Relaxed crystal structures

Na4SO5 (C2/c), relaxed in r2SCAN:
{"group": "C2/c", "cell": {"a": 9.436, "b": 6.216, "c": 8.535, "beta": 96.7}, "sites": [["Na", "8f", 0.1931, 0.3394, 0.6331], ["Na", "8f", 0.3912, 0.3192, 0.0682], ["S", "4e", 0, 0.3146, 0.25], ["O", "4e", 0, 0.5664, 0.25], ["O", "8f", 0.0698, 0.1902, 0.3989], ["O", "8f", 0.1594, 0.3132, 0.1742]]}
